Relaxed point defects in Hf3TiO8 (I-42m)

Each is one defect in a periodic cell, named by the atoms that it adds and removes. Nearby atoms may have rearranged, and its site needn't be the most stable one. Unless it was free, the lattice is the bulk crystal's, which may come from another functional.

Po in place of one Ti atom (Hf15O40PoTi4, charge +2), loosely relaxed in r2SCAN:
60
Lattice="7.5182 2.5061 -5.2039 -2.5061 7.5182 -5.2039 7.5182 2.5061 5.2039" pbc="T T T"
O 3.957 8.983 -8.79
Hf 5.003 7.504 -7.852
Hf 7.535 10.029 -7.831
O 3.561 6.463 -6.843
O 1.455 8.571 -6.816
O 6.37 8.661 -6.79
O 6.175 6.156 -6.197
O 3.807 8.824 -6.22
O 8.879 8.9 -6.17
Ti 5.047 5.05 -5.208
Hf 2.456 7.439 -5.187
Hf 7.6 7.465 -5.225
Ti 9.982 10.059 -5.203
O 8.91 6.119 -4.253
O 11.145 8.921 -4.259
O 6.136 3.905 -4.228
O -1.119 6.122 -4.226
O 3.895 6.161 -4.242
O 6.212 8.816 -4.192
O 8.875 11.183 -4.213
O 3.545 3.566 -3.567
O 8.578 3.552 -3.591
O 1.47 6.461 -3.568
O 6.467 6.467 -3.596
O 8.574 8.572 -3.571
O 3.655 8.669 -3.622
Hf 4.993 2.498 -2.625
Hf 2.505 5.012 -2.604
Hf 7.528 5.025 -2.643
Hf 5.021 7.5 -2.581
Hf 10.022 7.522 -2.603
Hf 7.532 10.015 -2.563
O 6.162 3.864 -1.587
O 1.061 3.971 -1.64
O 11.078 3.953 -1.612
O 3.955 6.048 -1.642
O 8.977 6.065 -1.639
O 6.059 8.965 -1.621
O 1.4 1.381 -0.982
O 3.658 3.623 -0.962
O 8.722 3.706 -1.021
O 6.362 6.366 -0.994
O 3.615 8.636 -0.979
O 8.628 8.63 -0.952
O 11.428 6.395 -0.95
Ti 2.544 2.47 0.002
Po 7.517 2.51 0.002
Hf 4.935 5.064 -0.021
Hf 10.077 5.09 0.016
Ti 7.481 7.477 -0.004
Hf 5.014 10.021 -0.004
O 3.659 1.35 0.989
O 6.312 3.71 1.016
O 8.641 6.37 0.96
O 8.875 3.86 1.58
O 3.959 3.966 1.639
O 6.074 6.07 1.607
Hf 4.998 2.516 2.64
Hf 7.511 5.03 2.622
O 6.478 3.56 3.583

Po in place of one Ti atom (Hf15O40PoTi4, charge +1, atomic moments summing to 0.9 μB), loosely relaxed in r2SCAN:
60
Lattice="7.5182 2.5061 -5.2039 -2.5061 7.5182 -5.2039 7.5182 2.5061 5.2039" pbc="T T T"
O 3.958 8.986 -8.801
Hf 4.988 7.523 -7.833
Hf 7.533 10.036 -7.821
O 1.41 8.579 -6.831
O 6.393 8.64 -6.797
O 3.762 8.789 -6.266
O 6.173 6.144 -6.179
O 8.883 8.891 -6.162
Ti 5.047 5.039 -5.193
Hf 2.454 7.45 -5.203
Hf 7.587 7.463 -5.209
Ti 9.993 10.061 -5.22
O 8.896 6.11 -4.259
O 11.159 8.932 -4.263
O 6.135 3.886 -4.227
O -1.117 6.144 -4.225
O 3.887 6.158 -4.249
O 8.888 11.182 -4.23
O 6.246 8.775 -4.146
O 3.547 3.563 -3.56
O 8.579 3.551 -3.601
O 6.458 6.424 -3.581
O 1.469 6.464 -3.561
O 11.448 6.468 -3.568
O 3.631 8.646 -3.614
O 8.604 8.577 -3.573
Hf 4.995 2.492 -2.614
Hf 2.505 5.012 -2.604
Hf 7.541 5.007 -2.628
Hf 5.026 7.501 -2.592
Hf 10.022 7.52 -2.603
Hf 7.512 10.001 -2.579
O 6.14 3.888 -1.593
O 11.123 3.943 -1.626
O 1.058 3.97 -1.647
O 3.958 6.048 -1.648
O 8.972 6.094 -1.638
O 11.083 8.938 -1.637
O 6.056 8.965 -1.609
O 8.767 3.738 -1.064
O 1.38 1.383 -0.983
O 3.654 3.629 -0.955
O 6.364 6.377 -0.976
O 3.638 8.634 -0.98
O 11.44 6.381 -0.946
O 8.617 8.644 -0.947
Ti 2.532 2.469 -0.014
Po 7.516 2.504 -0.003
Hf 4.946 5.064 -0.005
Hf 10.08 5.079 0
Ti 7.479 7.489 0.012
Hf 5.014 10.024 -0.002
O 3.646 1.352 0.97
O 8.649 6.374 0.952
O 6.284 3.754 1.06
O 8.899 3.885 1.586
O 6.082 6.114 1.621
Hf 5.014 2.53 2.625
Hf 7.503 5.029 2.613
O 6.48 3.559 3.593

Po in place of one Ti atom (Hf36O96PoTi11), loosely relaxed in r2SCAN:
144
Lattice="7.5182 7.5182 5.2039 7.5182 -7.5182 -5.2039 -5.0121 5.0121 -10.4078" pbc="T T T"
O 1.133 -1.119 -14.641
O 3.559 -1.447 -14.014
Hf 2.548 0.021 -13.015
O 3.966 1.147 -12.061
O 3.89 -3.891 -12.016
O 1.128 -1.114 -12.011
O -1.045 1.06 -12.048
O 3.802 -1.219 -11.507
O 1.37 1.373 -11.354
O 6.42 1.393 -11.371
Hf -0.056 0.069 -10.377
Hf 5.071 0.069 -10.441
Ti -2.525 2.542 -10.422
Ti 2.504 2.52 -10.41
Ti 7.539 2.532 -10.406
O 6.38 -1.358 -9.469
O -1.4 1.411 -9.45
O 3.643 1.369 -9.469
O 8.652 1.389 -9.465
O 1.39 3.678 -9.47
O 6.4 3.654 -9.458
O -3.634 3.64 -9.433
O 3.789 -3.782 -9.309
O 1.22 -1.216 -9.304
O 6.152 -3.955 -8.759
O 3.896 -1.111 -8.799
O 6.06 1.057 -8.769
O 1.05 1.152 -8.762
O -1.04 4.002 -8.767
O 3.96 3.97 -8.774
O 8.969 3.961 -8.817
O 1.069 6.077 -8.783
O 6.067 6.063 -8.761
Hf 5.013 -2.551 -7.803
Hf 2.454 0.01 -7.803
Hf 7.494 -0.042 -7.824
Hf -0.029 2.547 -7.791
Hf 4.969 2.496 -7.825
Hf 9.975 2.494 -7.807
Hf 2.507 5.018 -7.795
Hf 7.506 4.979 -7.807
Hf -2.497 5.061 -7.807
Hf 0.034 7.539 -7.835
Hf 5.026 7.522 -7.813
O 8.565 1.36 -6.853
O 3.525 1.469 -6.856
O 6.368 3.567 -6.851
O 3.576 6.481 -6.855
O 1.483 8.561 -6.855
O 6.484 -6.475 -6.828
O 3.55 -3.549 -6.8
O 6.471 -1.485 -6.85
O 1.443 3.562 -6.846
O -1.346 6.454 -6.847
O 8.735 3.728 -6.306
O 8.897 -1.16 -6.158
O 3.87 -1.123 -6.174
O 1.123 1.125 -6.155
O 6.113 1.11 -6.164
O 3.847 3.907 -6.152
O 1.179 6.123 -6.158
O 6.17 6.154 -6.152
O 3.887 8.9 -6.155
O 6.138 -3.886 -6.148
O 11.153 1.144 -6.143
O -1.15 3.877 -6.146
Ti 5.012 -5.012 -5.183
Hf 7.519 -2.506 -5.208
Ti 4.988 -0.026 -5.195
Ti 10.006 -0.001 -5.208
Hf 7.457 2.449 -5.234
Hf 2.506 2.518 -5.209
Ti 0.003 5.022 -5.215
Ti 5.021 5.017 -5.215
Po 10.018 5.015 -5.203
Hf 2.514 7.512 -5.212
O 8.896 -3.88 -4.257
O 11.136 -1.155 -4.266
O 6.14 -1.139 -4.254
O 3.881 1.13 -4.256
O 8.89 1.156 -4.261
O 1.163 3.907 -4.266
O 6.155 3.876 -4.265
O 3.854 6.126 -4.267
O 3.891 -3.875 -4.229
O 1.133 -1.131 -4.218
O -1.107 1.11 -4.243
O 6.486 -3.542 -3.556
O 3.567 -1.445 -3.577
O 8.567 -1.435 -3.577
O 1.477 1.463 -3.57
O 6.47 1.456 -3.562
O 3.565 3.549 -3.566
O 8.632 3.631 -3.597
O 1.448 6.472 -3.573
O 6.373 6.47 -3.561
O 3.528 8.559 -3.559
O 11.483 1.374 -3.549
Hf 5.021 -2.503 -2.608
Hf 10.043 -2.465 -2.638
Hf 2.519 0.006 -2.599
Hf 7.524 0.008 -2.591
Hf 12.558 -0.024 -2.585
Hf 0.034 2.49 -2.586
Hf 5.019 2.513 -2.602
Hf 10.06 2.503 -2.6
Hf 2.501 5.012 -2.623
Hf 7.5 5.053 -2.601
Hf 4.97 7.534 -2.587
O 8.989 1.054 -1.65
O 6.051 3.977 -1.654
O 1.071 -1.057 -1.619
O 6.06 -1.045 -1.645
O 11.08 -1.04 -1.633
O 3.977 1.051 -1.645
O 1.062 3.956 -1.638
O 3.951 6.061 -1.643
O 8.954 6.074 -1.583
O 6.047 8.981 -1.641
O 3.642 -1.361 -0.957
O 8.633 -1.337 -0.95
O 1.393 1.37 -0.972
O 6.397 1.38 -0.962
O 3.648 3.629 -0.963
O 8.64 3.634 -0.963
O 6.386 6.386 -0.954
O 11.399 1.39 -0.944
Hf 0.008 0.01 0.001
Hf 5.022 0.009 -0.004
Hf 10.019 0.012 0
Ti 2.51 2.513 -0.014
Ti 7.527 2.503 -0.004
Hf 5.007 5.009 -0.01
Hf 10.022 5.005 0.007
Ti 7.539 7.492 -0.003
Hf 5.064 9.968 0.034
O 3.636 1.387 0.946
O 8.667 1.388 0.949
O 6.396 3.643 0.94
O 3.973 3.968 1.628
O 8.986 3.969 1.636
O 6.064 6.049 1.632
Hf 7.534 5.017 2.601
O 6.158 6.141 4.226
